Relaxed structures: Pm-3m TmIn3(100) on P63/mmc Ru(0001)

3 cells of TmIn3(100) on 10 of Ru(0001), with [010] along [1-100]; the film is strained by +2.6% and −1.2% in the plane and −0.5% along its normal. The learned potential PET-MAD placed the film on the substrate, for up to three pairs of terminations. DFT then relaxed up to 6 Å on each side of the interface, with the rest of the substrate held and the rest of the film rigid, and the same atoms of each slab alone.

The interface (27 In, 60 Ru and 9 Tm atoms), relaxed in r2SCAN+rVV10:
96
Lattice="0 4.6751 0 -13.4958 0 0 0 0 38.4" pbc="T T F"
Ru -10.796 1.557 6.907
Ru -8.097 1.557 6.907
Ru -5.397 1.557 6.907
Ru -2.698 1.557 6.907
Ru 0.001 1.557 6.907
Ru -12.145 3.895 6.907
Ru -9.446 3.895 6.907
Ru -6.747 3.895 6.907
Ru -4.048 3.895 6.907
Ru -1.349 3.895 6.907
Ru -12.146 0.779 8.959
Ru -9.447 0.779 8.959
Ru -6.748 0.779 8.959
Ru -4.049 0.779 8.959
Ru -1.349 0.779 8.959
Ru -10.796 3.117 8.959
Ru -8.097 3.117 8.959
Ru -5.398 3.117 8.959
Ru -2.699 3.117 8.959
Ru 0 3.117 8.959
Ru -10.797 1.557 11.111
Ru -8.098 1.557 11.111
Ru -5.399 1.557 11.111
Ru -2.7 1.557 11.111
Ru -0.001 1.557 11.111
Ru -12.147 3.895 11.111
Ru -9.448 3.895 11.111
Ru -6.749 3.895 11.111
Ru -4.049 3.895 11.111
Ru -1.35 3.895 11.111
Ru -12.143 0.78 13.274
Ru -9.448 0.782 13.278
Ru -6.752 0.779 13.274
Ru -4.043 0.78 13.278
Ru -1.357 0.78 13.278
Ru -10.79 3.12 13.271
Ru -8.106 3.12 13.271
Ru -5.393 3.118 13.272
Ru -2.7 3.117 13.274
Ru -0.006 3.117 13.272
Ru -5.396 1.546 15.366
Ru -0.003 1.546 15.365
Ru -10.796 1.56 15.38
Ru -8.1 1.559 15.379
Ru -2.7 1.565 15.384
Ru -12.148 3.891 15.375
Ru -9.448 3.906 15.42
Ru -6.748 3.891 15.373
Ru -4.054 3.897 15.41
Ru -1.346 3.896 15.407
Ru -13.465 3.086 17.446
Ru -5.433 3.086 17.449
Ru -12.171 0.743 17.458
Ru -6.726 0.74 17.457
Ru -9.448 0.826 17.472
Ru -4.056 0.795 17.474
Ru -1.34 0.791 17.473
Ru -10.814 3.11 17.467
Ru -8.079 3.107 17.466
Ru -2.699 3.14 17.476
In -2.667 1.791 19.808
In -11.67 1.918 19.826
In -7.151 1.933 19.824
Tm -9.415 4.142 19.869
Tm -4.903 4.236 19.896
Tm -0.422 4.245 19.898
In -9.413 1.853 22.133
In -4.908 1.879 22.137
In -0.42 1.881 22.136
In -11.655 4.21 22.163
In -7.17 4.212 22.159
In -2.664 4.208 22.171
In -11.662 1.873 24.398
In -7.162 1.874 24.398
In -2.664 1.867 24.4
Tm -9.411 4.208 24.43
Tm -4.918 4.208 24.426
Tm -0.411 4.208 24.426
In -9.412 1.871 26.669
In -4.913 1.871 26.669
In -0.415 1.871 26.669
In -11.661 4.208 26.669
In -7.162 4.208 26.669
In -2.664 4.208 26.669
Tm -9.412 4.207 28.928
Tm -4.914 4.207 28.928
Tm -0.415 4.207 28.928
In -11.661 1.873 29.052
In -7.162 1.873 29.052
In -2.663 1.873 29.052
In -9.407 1.868 31.387
In -4.909 1.868 31.387
In -0.41 1.868 31.387
In -11.66 4.207 31.404
In -7.162 4.207 31.404
In -2.663 4.207 31.404

The strained slab of Pm-3m TmIn3(100) alone (27 In and 9 Tm atoms), relaxed in r2SCAN+rVV10:
36
Lattice="0 4.6751 0 -13.4958 0 0 0 0 25.6" pbc="T T F"
In -11.663 1.864 7.039
In -7.164 1.864 7.039
In -2.666 1.864 7.039
Tm -9.414 4.201 7.235
Tm -4.915 4.201 7.235
Tm -0.416 4.201 7.235
In -9.414 1.864 9.364
In -4.915 1.864 9.364
In -0.416 1.864 9.364
In -11.663 4.201 9.399
In -7.164 4.201 9.399
In -2.666 4.201 9.399
In -11.662 1.863 11.684
In -7.164 1.863 11.684
In -2.665 1.863 11.684
Tm -9.413 4.201 11.677
Tm -4.914 4.201 11.677
Tm -0.416 4.201 11.677
In -9.413 1.863 13.928
In -4.914 1.863 13.928
In -0.415 1.863 13.928
In -11.662 4.201 13.928
In -7.163 4.201 13.928
In -2.665 4.201 13.928
Tm -9.413 4.199 16.187
Tm -4.915 4.199 16.187
Tm -0.416 4.199 16.187
In -11.662 1.865 16.312
In -7.163 1.865 16.312
In -2.664 1.865 16.312
In -9.408 1.86 18.646
In -4.91 1.86 18.646
In -0.411 1.86 18.646
In -11.661 4.199 18.664
In -7.162 4.199 18.664
In -2.664 4.199 18.664

The interface (27 In, 60 Ru and 9 Tm atoms), relaxed in r2SCAN+rVV10:
96
Lattice="0 4.6751 0 -13.4958 0 0 0 0 38.4" pbc="T T F"
Ru -10.796 1.557 6.953
Ru -8.097 1.557 6.953
Ru -5.397 1.557 6.953
Ru -2.698 1.557 6.953
Ru 0.001 1.557 6.953
Ru -12.145 3.895 6.953
Ru -9.446 3.895 6.953
Ru -6.747 3.895 6.953
Ru -4.048 3.895 6.953
Ru -1.349 3.895 6.953
Ru -12.146 0.779 9.006
Ru -9.447 0.779 9.006
Ru -6.748 0.779 9.006
Ru -4.049 0.779 9.006
Ru -1.349 0.779 9.006
Ru -10.796 3.117 9.006
Ru -8.097 3.117 9.006
Ru -5.398 3.117 9.006
Ru -2.699 3.117 9.006
Ru 0 3.117 9.006
Ru -10.797 1.557 11.157
Ru -8.098 1.557 11.157
Ru -5.399 1.557 11.157
Ru -2.7 1.557 11.157
Ru -0.001 1.557 11.157
Ru -12.147 3.895 11.157
Ru -9.448 3.895 11.157
Ru -6.749 3.895 11.157
Ru -4.049 3.895 11.157
Ru -1.35 3.895 11.157
Ru -12.145 0.779 13.319
Ru -9.451 0.777 13.32
Ru -6.745 0.777 13.32
Ru -4.051 0.779 13.319
Ru -1.35 0.778 13.318
Ru -13.49 3.113 13.322
Ru -10.8 3.114 13.318
Ru -8.098 3.113 13.319
Ru -5.396 3.114 13.318
Ru -2.705 3.113 13.322
Ru -13.494 1.544 15.437
Ru -8.098 1.538 15.419
Ru -2.701 1.543 15.436
Ru -10.798 1.562 15.443
Ru -5.398 1.563 15.443
Ru -12.145 3.909 15.441
Ru -9.449 3.879 15.44
Ru -6.747 3.88 15.441
Ru -4.051 3.908 15.441
Ru -1.35 3.873 15.429
Ru -12.137 0.784 17.518
Ru -9.432 0.752 17.496
Ru -6.761 0.753 17.497
Ru -4.058 0.783 17.518
Ru -1.351 0.752 17.476
Ru -10.808 3.123 17.505
Ru -8.099 3.093 17.482
Ru -5.387 3.124 17.505
Ru -2.686 3.098 17.497
Ru -0.011 3.099 17.497
In -1.331 2.061 19.829
In -10.359 1.834 19.853
In -5.79 1.821 19.852
In -12.539 4.172 19.875
In -3.61 4.182 19.876
In -8.079 4.365 19.852
In -10.319 4.225 22.133
In -5.833 4.223 22.131
In -1.327 4.263 22.115
Tm -12.585 1.892 22.233
Tm -8.075 1.911 22.229
Tm -3.566 1.893 22.233
In -10.327 1.89 24.441
In -5.824 1.889 24.441
In -1.328 1.908 24.442
In -12.572 4.233 24.447
In -8.075 4.234 24.448
In -3.579 4.233 24.446
Tm -12.574 1.896 26.674
Tm -8.075 1.896 26.674
Tm -3.577 1.896 26.674
In -10.325 4.233 26.674
In -5.826 4.233 26.674
In -1.328 4.233 26.674
In -10.328 1.895 28.992
In -5.829 1.895 28.992
In -1.33 1.895 28.992
In -12.577 4.234 29
In -8.079 4.234 29
In -3.58 4.234 29
Tm -12.578 1.896 31.214
Tm -8.079 1.896 31.214
Tm -3.58 1.896 31.214
In -10.328 4.233 31.368
In -5.829 4.233 31.368
In -1.331 4.233 31.368

The strained slab of Pm-3m TmIn3(100) alone (27 In and 9 Tm atoms), relaxed in r2SCAN+rVV10:
36
Lattice="0 4.6751 0 -13.4958 0 0 0 0 25.6" pbc="T T F"
In -10.322 1.88 7.023
In -5.823 1.88 7.023
In -1.325 1.882 7.022
In -12.57 4.218 7.1
In -8.072 4.217 7.1
In -3.574 4.218 7.1
In -10.322 4.218 9.392
In -5.824 4.218 9.392
In -1.325 4.219 9.391
Tm -12.572 1.881 9.505
Tm -8.073 1.88 9.505
Tm -3.574 1.881 9.505
In -10.323 1.88 11.734
In -5.824 1.88 11.735
In -1.325 1.881 11.734
In -12.572 4.218 11.705
In -8.073 4.218 11.705
In -3.574 4.218 11.705
Tm -12.571 1.881 13.97
Tm -8.073 1.881 13.97
Tm -3.574 1.881 13.97
In -10.322 4.218 13.97
In -5.823 4.218 13.97
In -1.325 4.218 13.97
In -10.325 1.88 16.288
In -5.826 1.88 16.288
In -1.327 1.88 16.288
In -12.574 4.219 16.296
In -8.076 4.219 16.296
In -3.577 4.219 16.296
Tm -12.575 1.881 18.51
Tm -8.076 1.881 18.51
Tm -3.578 1.881 18.51
In -10.325 4.218 18.664
In -5.826 4.218 18.664
In -1.328 4.218 18.664
